Relaxed structures from a DFT study of these cases:
- Fe on Ga's site with added H near the interface of amorphous Al2O3 on amorphous InGaZnO4
- Fe on Ga's site near the interface of amorphous Al2O3 on amorphous InGaZnO4

They can include metastable forms and reference structures, such as a clean host or a free molecule. Learned potentials proposed many of the starting structures, and made any amorphous part.

A periodic cell (Al52FeGa19HIn20O158Zn20, net moment 4 μB), relaxed in r2SCAN:
271
Lattice="11 0 0 0 11 0 0 0 25.6374" pbc="T T T"
O 7.574 9.494 0.211
O 0.278 9.925 0.231
Ga 8.294 3.759 0.311
In 2.567 3.955 0.5
O 5.701 7.195 0.646
Zn 6.945 0.261 0.689
Zn 3.548 0.551 0.687
In 9.41 9.1 1.046
Ga 5.689 5.308 1.067
O 8.967 5.335 1.082
In 3.575 7.527 1.079
O 1.389 7.73 1.124
O 5.84 3.235 1.164
In 10.947 6.151 1.162
O 3.835 5.397 1.308
O 9.079 2.67 1.605
Zn 10.983 2.899 1.644
O 3.334 9.833 1.612
O 0.4 0.974 1.739
O 3.072 2.205 1.652
Zn 1.457 9.649 1.841
O 0.932 4.48 2.166
O 5.816 0.295 2.349
O 9.635 7.548 2.517
O 8.787 10.608 2.458
Ga 5.787 2.127 2.565
O 6.394 5.559 2.849
Zn 8.447 5.814 2.945
Ga 10.361 0.31 3.09
O 4.295 7.715 3.081
Ga 2.831 2.03 3.451
Zn 8.853 2.884 3.51
O 0.391 9.733 3.494
In 4.258 9.898 3.51
O 1.046 6.727 3.683
O 7.152 2.112 3.812
O 4.586 2.7 3.879
Zn 4.981 4.711 3.962
Ga 1.327 4.887 3.963
Ga 10.717 7.979 3.958
In 7.375 10.934 4.129
O 2.891 0.382 4.226
O 9.373 4.56 4.248
Zn 2.868 7.127 4.256
In 6.042 7.332 4.266
O 1.61 3.026 4.35
O 10.099 1.471 4.49
O 6.022 9.397 4.466
O 3.198 5.202 4.558
O 7.937 6.903 4.984
O 2.95 8.834 5.125
Zn 1.564 10.155 5.055
Ga 5.725 2.448 5.477
O 6.175 4.256 5.516
O 8.751 10.089 5.503
Zn 0.105 2.986 5.643
O 10.642 8.146 5.753
O 6.574 0.91 5.921
O 0.846 4.949 5.899
In 8.292 4.997 5.958
O 5.068 6.829 6.103
In 2.783 4.099 6.391
In 9.79 0.559 6.506
O 4.136 2.38 6.556
In 8.648 8.251 6.578
Zn 0.268 6.576 6.73
O 0.863 10.757 6.778
In 3.909 8.306 6.911
Zn 2.732 0.966 6.975
O 9.704 2.666 7.011
O 1.483 2.566 7.155
Zn 5.662 5.395 7.333
O 4.178 10.415 7.254
O 9.389 6.33 7.393
O 1.736 7.723 7.621
In 6.381 10.844 7.651
O 7.421 4.437 7.786
O 7.023 8.835 7.819
Ga 0.847 9.34 8
O 4.006 4.534 8.063
O 8.431 0.429 8.15
In 8.082 2.567 8.512
Ga 4.394 2.712 8.509
O 6.061 1.876 8.613
O 10.14 9.075 8.672
In 0.209 3.115 8.754
O 3.3 1.199 9.028
Zn 8.505 5.541 9.021
O 4.153 8.342 9.044
Ga 3.876 10.28 9.12
O 5.94 6.123 9.236
O 10.864 1.177 9.499
Zn 2.285 7.404 9.483
O 1.988 9.846 9.461
O 9.421 3.844 9.653
In 6.276 8.153 9.662
O 5.61 10.423 9.897
Zn 1.604 0.712 9.98
O 1.688 3.85 10.014
In 9.328 10.925 10.018
Ga 4.715 5.221 10.249
O 8.321 7.076 10.246
Ga 10.001 7.896 10.154
O 4.555 3.356 10.374
O 0.507 6.903 10.379
Zn 6.062 1.379 10.547
O 8.027 1.527 10.584
O 3.19 6.268 10.715
H 2.638 9.652 11.101
Ga 2.893 2.985 11.208
O 9.774 9.361 11.328
In 1.183 5.276 11.597
O 2.181 1.363 11.679
In 9.199 2.834 11.709
O 3.232 9.433 11.851
O 5.487 5.838 11.968
Zn 7.584 6.254 11.967
Fe 4.247 7.353 11.952
O 5.842 8.491 11.987
O 5.19 1.228 12.244
Zn 5.142 10.328 12.223
O 10.971 3.63 12.271
O 8.144 4.512 12.413
O 2.836 4.204 12.557
O 10.113 1.036 12.745
Ga 0.936 1.244 13.025
Ga 9.769 8.934 13.12
O 8.276 7.742 13.221
Zn 4.381 4.828 13.411
Ga 2.225 9.088 13.425
O 3.268 7.416 13.497
O 0.515 8.247 13.451
O 0.569 5.59 13.638
Ga 5.932 1.998 13.703
O 7.782 2.152 13.769
Ga 6.667 8.431 13.781
O 1.514 10.745 13.948
O 5.883 3.809 14.031
Al 0.066 3.964 14.065
Al 7.759 4.033 14.063
O 6.264 10.195 14.058
O 0.989 2.477 14.344
O 9.489 9.923 14.617
Al 0.615 6.943 14.672
In 9.318 1.054 14.782
O 9.439 3.769 14.849
O 7.469 5.566 15.035
O 3.111 9.229 15.141
O 5.726 7.602 15.233
O 4.13 5.692 15.312
Al 3.657 7.503 15.342
O 5.319 1.435 15.395
O 1.98 6.767 15.726
O 10.196 7.221 15.652
Al 1.951 10.447 15.692
Al 6.193 10.916 15.671
O 3.081 3.398 15.834
Al 5.829 5.677 15.82
Al 1.414 2.516 16.089
O 0.673 4.261 16.071
Al 2.458 5.043 16.077
Al 8.621 6.486 16.074
Al 9.829 8.971 16.091
O 7.832 0.295 16.229
O 2.268 1.006 16.332
Al 4.597 2.749 16.423
O 8.177 8.248 16.364
O 0.469 9.665 16.393
O 10.542 1.862 16.489
Al 9.815 3.56 16.67
O 5.739 4.099 16.782
O 5.525 9.744 16.796
Al 6.508 8.216 16.94
O 8.068 2.792 17.241
O 8.921 5.127 17.198
O 3.96 7.655 17.3
O 6.659 6.386 17.36
Al 7.277 4.304 17.63
O 2.727 10.159 17.709
Al 7.894 1.137 17.78
O 4.296 1.94 17.948
O 2.521 5.212 17.851
Al 4.189 9.306 17.856
O 1.541 2.587 18.07
Al 0.985 9.582 18.104
Al 2.635 1.061 18.166
Al 2.732 6.871 18.346
O 10.314 3.51 18.5
Al 10.88 1.788 18.639
Al 1.154 4.306 18.643
O 1.372 7.942 18.568
O 10.181 9.093 18.566
O 6.478 0.523 18.651
O 6.737 8.494 18.719
O 0.869 0.211 18.837
O 9.318 0.809 18.765
O 0.114 5.746 18.886
Al 7.2 6.78 19.149
Al 9.455 5.041 19.214
O 7.463 4.735 19.335
O 8.938 6.829 19.326
Al 10.69 7.434 19.277
Al 5.117 1.508 19.485
O 4.548 9.342 19.638
Al 9.472 10.3 19.666
Al 6.376 9.964 19.8
O 3.332 0.886 19.904
O 3.457 6.74 19.955
O 1.873 4.251 20.349
O 5.944 6.384 20.348
O 0.44 1.924 20.451
O 5.989 2.798 20.459
O 7.987 10.171 20.519
Al 0.968 0.209 20.726
Al 4.844 7.761 20.75
Al 6.15 4.62 20.79
O 2.053 9.759 20.846
O 5.564 0.347 20.887
O 9.769 4.709 20.945
O 0.101 7.476 21.005
Al 3.748 10.462 20.96
Al 2.947 5.476 21.069
O 10.439 10.378 21.092
Al 1.293 3.005 21.481
O 6.201 8.772 21.465
O 4.376 4.57 21.634
Al 6.597 1.656 21.826
Al 0.055 5.784 21.82
Al 1.656 8.179 21.776
O 3.612 8.265 22.006
Al 7.585 9.616 22.148
O 1.826 6.29 22.163
O 8.262 2.343 22.252
O 7.185 4.859 22.3
Al 8.867 4.197 22.392
O 0.999 0.477 22.539
O 2.689 2.462 22.5
O 0.44 3.988 22.641
O 3.862 10.937 22.767
Al 4.139 3.373 22.92
Al 10.604 10.25 22.88
O 6.981 0.105 23.013
O 9.058 9.084 22.997
O 5.605 2.399 23.129
O 9.78 5.944 23.091
Al 2.468 0.864 23.314
O 0.764 8.865 23.274
O 5.021 6.447 23.582
Al 4.145 7.919 23.634
Al 6.575 5.767 23.705
Al 9.277 7.467 23.766
Al 5.345 10.838 23.751
Al 8.705 1.732 23.876
O 9.997 0.54 24.189
O 9.312 3.548 24.201
O 7.576 7.173 24.189
O 5.361 9.13 24.249
Al 0.097 3.949 24.335
O 4.053 3.483 24.686
O 2.831 8.063 24.765
O 2.148 0.548 24.974
Al 5.709 2.652 25.021
Al 1.045 8.404 25.012
O 6.69 4.615 25.088
O 5.193 0.819 25.235
O 7.5 1.961 25.18
O 0.995 5.166 25.208
O 10.267 7.673 25.226
Al 6.56 8.232 25.201
O 0.582 2.589 25.345
Al 0.441 0.757 25.508

A periodic cell (Al52FeGa19HIn20O158Zn20, charge -1, net moment 5 μB), relaxed in r2SCAN:
271
Lattice="11 0 0 0 11 0 0 0 25.6374" pbc="T T T"
O 7.603 9.497 0.189
O 0.312 9.932 0.216
Ga 8.31 3.776 0.316
In 2.58 3.952 0.494
O 5.716 7.183 0.629
Zn 7.038 0.276 0.745
Zn 3.592 0.547 0.701
In 9.438 9.11 1.038
Ga 5.7 5.297 1.072
O 8.976 5.353 1.081
In 3.587 7.522 1.08
O 1.407 7.736 1.12
O 5.864 3.234 1.162
In 10.965 6.16 1.184
O 3.847 5.395 1.286
O 3.101 2.212 1.641
O 9.095 2.68 1.593
O 3.353 9.815 1.586
O 0.41 0.978 1.734
Zn 10.997 2.902 1.654
Zn 1.475 9.657 1.85
O 0.954 4.48 2.155
O 5.818 0.311 2.338
O 8.766 10.663 2.387
O 9.643 7.568 2.508
Ga 5.781 2.142 2.579
O 6.388 5.542 2.849
Zn 8.443 5.846 2.954
Ga 10.343 0.322 3.076
O 4.273 7.696 3.083
Ga 2.824 2.036 3.438
Zn 8.842 2.901 3.499
O 0.374 9.746 3.476
In 4.248 9.88 3.505
O 1.03 6.724 3.668
O 7.149 2.124 3.82
O 4.573 2.705 3.891
Zn 4.969 4.716 3.975
Ga 1.312 4.882 3.965
Ga 10.717 7.992 3.965
O 2.88 0.367 4.149
In 7.343 10.946 4.111
O 9.384 4.569 4.234
O 1.591 3.015 4.331
Zn 2.848 7.126 4.278
In 6.016 7.323 4.28
O 6.02 9.386 4.43
O 10.082 1.497 4.469
O 3.18 5.197 4.56
O 7.93 6.892 4.942
Zn 1.569 10.194 5.038
O 2.931 8.84 5.13
O 8.762 10.081 5.403
Ga 5.674 2.447 5.514
O 6.148 4.255 5.543
Zn 0.093 2.981 5.636
O 10.643 8.146 5.761
O 6.483 0.876 5.902
O 0.825 4.933 5.892
In 8.288 4.996 5.943
O 5.023 6.828 6.103
In 2.77 4.102 6.404
In 9.747 0.555 6.454
In 8.619 8.271 6.535
O 4.101 2.378 6.6
Zn 0.241 6.553 6.743
O 0.817 10.773 6.739
In 3.846 8.285 6.951
Zn 2.704 0.933 7.071
O 1.48 2.551 7.149
O 9.7 2.664 7.051
Zn 5.638 5.382 7.316
O 4.081 10.391 7.333
O 9.348 6.351 7.367
O 1.702 7.676 7.64
In 6.267 10.847 7.66
O 7.437 4.412 7.789
O 6.994 8.851 7.766
Ga 0.801 9.315 7.909
O 8.358 0.468 8.08
O 3.974 4.538 8.098
In 8.05 2.584 8.536
Ga 4.322 2.706 8.581
O 10.055 9.116 8.565
O 6.006 1.918 8.654
In 0.187 3.018 8.715
Zn 8.464 5.574 8.984
O 3.237 1.183 9.095
O 4.145 8.309 9.077
O 5.951 6.118 9.18
Ga 3.789 10.199 9.248
O 1.882 9.775 9.398
O 10.863 1.178 9.641
Zn 2.19 7.455 9.573
In 6.283 8.165 9.627
O 9.587 4.052 9.76
O 5.604 10.413 9.839
In 9.284 10.902 9.889
Zn 1.594 0.563 10.124
O 1.514 3.962 10.067
Ga 9.876 7.976 10.053
Ga 4.658 5.286 10.173
O 8.253 7.095 10.225
O 0.324 6.914 10.285
O 4.4 3.432 10.432
Zn 6.017 1.288 10.528
O 8.005 1.545 10.52
O 3.21 6.33 10.714
Ga 2.723 3.153 11.217
In 0.107 5.089 11.192
O 9.74 9.393 11.275
O 2.146 1.483 11.708
O 3.391 9.414 11.815
In 9.065 2.61 11.895
O 5.509 5.894 11.903
Zn 7.521 6.244 11.93
Fe 4.202 7.506 11.858
O 5.94 8.484 11.969
O 5.259 1.198 12.265
Zn 5.079 10.297 12.322
O 10.865 3.421 12.359
O 8.262 4.546 12.435
O 10.114 0.903 12.849
O 2.94 4.176 12.765
Ga 0.936 1.216 13.047
H 2.199 4.787 12.955
Ga 9.818 8.922 13.051
O 8.343 7.704 13.215
O 0.594 8.244 13.338
Ga 2.324 9.121 13.296
Zn 4.571 5 13.378
O 0.633 5.486 13.439
O 3.36 7.336 13.478
Ga 5.967 2.004 13.7
Ga 6.723 8.416 13.736
O 7.845 2.148 13.774
O 1.555 10.722 13.934
O 5.957 3.811 13.995
Al 0.086 3.93 14.118
Al 7.8 4.063 14.074
O 6.319 10.176 14.078
O 1.026 2.452 14.363
Al 0.713 6.877 14.464
O 9.527 9.847 14.6
In 9.358 0.965 14.848
O 9.458 3.806 14.89
O 7.496 5.557 15.067
O 3.153 9.199 15.091
O 4.197 5.68 15.334
Al 3.686 7.483 15.307
O 5.818 7.598 15.25
O 5.378 1.438 15.401
O 10.29 7.134 15.483
O 2.008 6.701 15.61
Al 1.992 10.399 15.665
Al 6.224 10.899 15.676
O 3.124 3.374 15.855
Al 5.874 5.71 15.877
O 0.717 4.251 16.021
Al 8.747 6.423 16.002
Al 9.938 8.86 15.996
Al 1.465 2.496 16.095
Al 2.511 5.025 16.069
O 7.863 0.277 16.249
O 2.281 0.963 16.332
Al 4.647 2.741 16.437
O 8.321 8.152 16.412
O 0.515 9.61 16.396
O 10.567 1.851 16.502
Al 9.829 3.538 16.694
O 5.784 4.09 16.792
O 5.589 9.713 16.806
Al 6.625 8.206 16.937
O 8.966 5.128 17.213
O 8.103 2.787 17.259
O 3.957 7.632 17.274
O 6.661 6.378 17.416
Al 7.316 4.311 17.644
O 2.775 10.127 17.708
Al 7.93 1.129 17.799
O 2.538 5.207 17.84
Al 4.237 9.268 17.844
O 4.328 1.913 17.948
O 1.58 2.578 18.06
Al 1.024 9.559 18.118
Al 2.668 1.024 18.162
Al 2.774 6.854 18.359
O 10.357 3.5 18.504
Al 10.924 1.775 18.642
O 1.412 7.914 18.574
O 10.254 9.082 18.64
O 6.514 0.514 18.657
Al 1.192 4.295 18.659
O 6.825 8.503 18.719
O 0.92 0.205 18.829
O 9.36 0.799 18.773
O 0.15 5.732 18.905
Al 9.493 5.03 19.24
Al 7.249 6.784 19.165
Al 10.731 7.423 19.309
O 7.516 4.712 19.353
O 8.982 6.813 19.37
Al 5.145 1.486 19.491
O 4.597 9.31 19.63
Al 9.512 10.295 19.689
Al 6.42 9.951 19.805
O 3.365 0.857 19.905
O 3.507 6.718 19.96
O 0.489 1.92 20.446
O 1.919 4.239 20.353
O 5.99 6.372 20.35
O 6.022 2.778 20.458
O 8.022 10.187 20.536
Al 1.016 0.204 20.729
Al 6.19 4.604 20.792
Al 4.891 7.744 20.76
O 2.082 9.741 20.837
O 5.593 0.325 20.886
O 9.82 4.681 20.963
O 0.144 7.458 21.031
Al 3.786 10.429 20.968
Al 2.992 5.463 21.079
O 10.478 10.396 21.109
Al 1.337 2.995 21.49
O 6.252 8.756 21.457
O 4.42 4.553 21.627
Al 6.629 1.636 21.832
Al 0.102 5.768 21.844
Al 1.692 8.174 21.789
O 3.655 8.28 21.999
O 1.881 6.285 22.172
Al 7.621 9.611 22.159
O 8.291 2.332 22.252
O 7.218 4.852 22.299
Al 8.892 4.188 22.4
O 1.052 0.479 22.538
O 2.738 2.452 22.491
O 0.505 3.993 22.653
O 3.901 10.927 22.772
Al 4.181 3.365 22.922
Al 10.645 10.257 22.892
O 7.006 0.095 23.014
O 9.098 9.08 22.996
O 5.642 2.391 23.128
O 9.812 5.938 23.096
Al 2.516 0.863 23.322
O 0.805 8.871 23.275
O 5.049 6.441 23.536
Al 4.175 7.912 23.633
Al 6.6 5.764 23.702
Al 9.305 7.463 23.769
Al 5.379 10.83 23.771
Al 8.739 1.737 23.882
O 10.035 0.548 24.181
O 9.343 3.549 24.19
O 7.599 7.172 24.18
O 5.389 9.117 24.244
Al 0.123 3.958 24.342
O 4.083 3.479 24.681
O 2.854 8.044 24.752
O 2.186 0.561 24.979
Al 5.737 2.638 25.027
Al 1.072 8.402 25.016
O 6.712 4.611 25.079
O 5.224 0.818 25.238
O 7.532 1.96 25.178
O 1.009 5.181 25.209
O 10.296 7.677 25.22
Al 6.589 8.23 25.206
O 0.611 2.596 25.344
Al 0.48 0.764 25.514

A periodic cell (Al52FeGa19HIn20O158Zn20, charge -1, net moment 5 μB), relaxed in r2SCAN:
271
Lattice="11 0 0 0 11 0 0 0 25.6374" pbc="T T T"
O 7.598 9.486 0.194
O 0.301 9.916 0.222
Ga 8.304 3.764 0.319
In 2.575 3.94 0.504
O 5.708 7.182 0.635
Zn 7 0.261 0.706
Zn 3.576 0.531 0.69
Ga 5.698 5.294 1.075
O 8.975 5.34 1.086
In 3.578 7.51 1.085
O 1.396 7.719 1.122
In 9.43 9.086 1.052
O 5.856 3.22 1.163
In 10.963 6.14 1.187
O 3.845 5.384 1.293
O 3.09 2.193 1.637
O 9.091 2.664 1.593
O 3.354 9.796 1.579
O 0.411 0.96 1.735
Zn 10.994 2.883 1.653
Zn 1.476 9.639 1.849
O 0.953 4.459 2.166
O 5.826 0.284 2.325
O 8.794 10.62 2.418
O 9.656 7.544 2.526
Ga 5.801 2.112 2.57
O 6.396 5.533 2.847
Zn 8.452 5.818 2.965
Ga 10.371 0.289 3.089
O 4.283 7.68 3.087
Ga 2.839 2.009 3.438
Zn 8.862 2.867 3.507
O 0.403 9.718 3.496
In 4.269 9.857 3.494
O 1.056 6.703 3.682
O 7.168 2.083 3.812
O 4.59 2.669 3.883
Zn 4.983 4.684 3.97
Ga 1.329 4.86 3.977
Ga 10.74 7.966 3.979
O 2.894 0.335 4.135
In 7.377 10.911 4.115
O 9.397 4.542 4.23
O 1.615 2.99 4.346
Zn 2.874 7.103 4.3
In 6.033 7.3 4.287
O 6.041 9.364 4.423
O 10.103 1.463 4.476
O 3.2 5.17 4.566
O 7.944 6.856 4.966
Zn 1.605 10.168 5.057
O 2.966 8.816 5.154
O 8.782 10.04 5.43
Ga 5.702 2.411 5.502
O 6.173 4.217 5.513
Zn 0.134 2.938 5.662
O 10.665 8.106 5.78
O 6.539 0.856 5.913
O 0.851 4.906 5.903
In 8.325 4.955 5.954
O 5.049 6.812 6.114
In 2.794 4.062 6.41
In 9.77 0.522 6.466
O 4.127 2.321 6.589
In 8.651 8.217 6.555
Zn 0.28 6.524 6.771
O 0.842 10.742 6.756
O 9.725 2.627 7.03
In 3.875 8.259 6.979
Zn 2.721 0.91 7.119
O 1.5 2.528 7.19
Zn 5.678 5.353 7.293
O 9.388 6.294 7.401
O 4.113 10.358 7.368
O 1.737 7.663 7.667
In 6.319 10.815 7.662
O 7.438 4.377 7.764
O 7.029 8.812 7.77
Ga 0.83 9.297 7.939
O 8.418 0.412 8.114
O 4.04 4.504 8.056
In 8.075 2.532 8.524
Ga 4.394 2.689 8.551
O 6.055 1.866 8.651
O 10.124 9.056 8.657
In 0.18 3.02 8.761
Zn 8.47 5.515 9.02
O 3.303 1.179 9.129
O 4.178 8.266 9.134
O 6.079 6.122 9.175
Ga 3.849 10.182 9.283
O 1.938 9.767 9.418
O 10.919 1.139 9.642
Zn 2.265 7.548 9.619
O 9.408 3.811 9.709
In 6.37 8.175 9.659
O 5.672 10.38 9.82
O 1.558 3.96 10.014
In 9.335 10.879 9.954
Zn 1.652 0.561 10.146
Ga 10.001 7.923 10.163
Ga 4.931 5.237 10.255
O 8.368 7.053 10.274
O 4.525 3.418 10.404
O 0.511 6.934 10.435
Zn 6.069 1.241 10.549
O 8.024 1.45 10.582
O 3.343 6.271 10.689
Ga 2.816 3.136 11.152
O 9.793 9.374 11.344
H 3.028 5.608 11.429
In 0.715 5.203 11.558
O 2.174 1.526 11.718
In 9.114 2.748 11.757
O 3.44 9.46 11.822
O 5.57 5.914 11.95
Fe 4.357 7.593 11.918
Zn 7.631 6.29 12.005
O 6.057 8.547 11.983
O 5.214 1.231 12.253
O 10.903 3.501 12.372
O 2.779 4.535 12.384
O 8.201 4.532 12.443
Zn 5.09 10.334 12.414
O 10.094 0.997 12.824
Ga 0.913 1.296 13.026
Ga 9.839 8.982 13.143
O 8.386 7.73 13.301
Ga 2.326 9.136 13.277
Zn 4.391 4.987 13.373
O 3.342 7.371 13.448
O 0.591 8.284 13.423
O 0.359 5.602 13.629
Ga 5.912 2.049 13.688
O 7.767 2.175 13.763
Ga 6.763 8.445 13.79
O 1.555 10.771 13.87
O 5.859 3.863 13.996
Al 7.755 4.047 14.072
O 6.309 10.197 14.102
Al 0.035 3.955 14.162
O 1.021 2.497 14.375
Al 0.63 6.972 14.62
O 9.519 9.921 14.676
In 9.306 1.052 14.815
O 9.41 3.723 14.912
O 7.497 5.567 15.057
O 3.135 9.236 15.08
O 5.773 7.604 15.234
O 4.154 5.702 15.32
Al 3.668 7.514 15.288
O 5.332 1.458 15.389
Al 1.963 10.455 15.595
O 2 6.747 15.652
O 10.262 7.241 15.682
Al 6.204 10.939 15.691
O 3.096 3.404 15.84
Al 5.85 5.696 15.822
Al 8.687 6.49 16.047
Al 1.437 2.514 16.11
O 0.683 4.269 16.062
Al 2.481 5.052 16.071
Al 9.875 8.971 16.154
O 7.837 0.331 16.253
O 2.279 0.987 16.323
Al 4.616 2.761 16.425
O 8.213 8.226 16.387
O 0.532 9.673 16.372
O 10.559 1.864 16.532
Al 9.798 3.546 16.715
O 5.761 4.102 16.77
O 5.555 9.745 16.803
Al 6.537 8.209 16.935
O 8.941 5.146 17.212
O 8.075 2.816 17.295
O 3.957 7.664 17.281
O 6.646 6.376 17.388
Al 7.282 4.347 17.637
O 2.78 10.174 17.746
Al 7.903 1.156 17.811
O 2.526 5.226 17.843
O 4.317 1.944 17.945
Al 4.224 9.3 17.86
O 1.57 2.59 18.066
Al 1.046 9.597 18.076
Al 2.664 1.049 18.159
Al 2.754 6.88 18.345
O 10.341 3.517 18.516
O 10.193 9.1 18.5
Al 10.903 1.785 18.629
Al 1.169 4.312 18.645
O 1.39 7.952 18.556
O 6.489 0.524 18.659
O 6.755 8.496 18.718
O 0.887 0.21 18.83
O 9.334 0.814 18.776
O 0.131 5.755 18.881
Al 9.471 5.056 19.22
Al 7.217 6.788 19.16
O 7.484 4.752 19.348
O 8.957 6.847 19.338
Al 10.712 7.443 19.262
Al 5.132 1.512 19.489
O 4.573 9.336 19.647
Al 9.497 10.291 19.649
Al 6.396 9.961 19.805
O 3.353 0.895 19.907
O 3.475 6.739 19.953
O 1.888 4.252 20.345
O 0.463 1.921 20.444
O 5.961 6.388 20.359
O 6.013 2.8 20.457
O 8.014 10.162 20.511
Al 0.992 0.206 20.718
Al 6.169 4.622 20.797
Al 4.862 7.762 20.761
O 2.081 9.759 20.841
O 5.583 0.348 20.888
O 9.79 4.712 20.944
O 0.128 7.483 20.989
Al 3.771 10.468 20.959
Al 2.965 5.476 21.067
O 10.468 10.359 21.074
Al 1.309 3.004 21.48
O 6.224 8.774 21.464
O 4.39 4.563 21.627
Al 6.617 1.655 21.831
Al 0.071 5.791 21.817
Al 1.678 8.182 21.776
O 3.628 8.257 22.011
Al 7.608 9.615 22.146
O 8.283 2.34 22.25
O 1.841 6.289 22.158
O 7.205 4.857 22.302
Al 8.889 4.201 22.396
O 1.02 0.473 22.528
O 2.706 2.46 22.495
O 0.456 3.988 22.64
O 3.881 10.935 22.764
Al 4.156 3.37 22.921
Al 10.625 10.245 22.873
O 6.995 0.098 23.005
O 9.08 9.079 22.988
O 5.625 2.404 23.123
O 9.793 5.952 23.079
Al 2.486 0.861 23.313
O 0.784 8.862 23.269
O 5.035 6.432 23.56
Al 4.158 7.903 23.639
Al 6.59 5.761 23.71
Al 9.288 7.466 23.77
Al 5.363 10.825 23.754
Al 8.731 1.737 23.877
O 10.017 0.536 24.175
O 9.329 3.552 24.195
O 7.586 7.171 24.184
O 5.373 9.117 24.245
Al 0.115 3.942 24.339
O 4.067 3.475 24.682
O 2.838 8.036 24.758
O 2.168 0.544 24.969
Al 5.724 2.638 25.024
Al 1.057 8.392 25.013
O 6.704 4.607 25.087
O 5.21 0.813 25.225
O 7.519 1.954 25.171
O 1.003 5.161 25.212
O 10.282 7.666 25.221
Al 6.574 8.228 25.206
O 0.594 2.577 25.34
Al 0.463 0.745 25.511
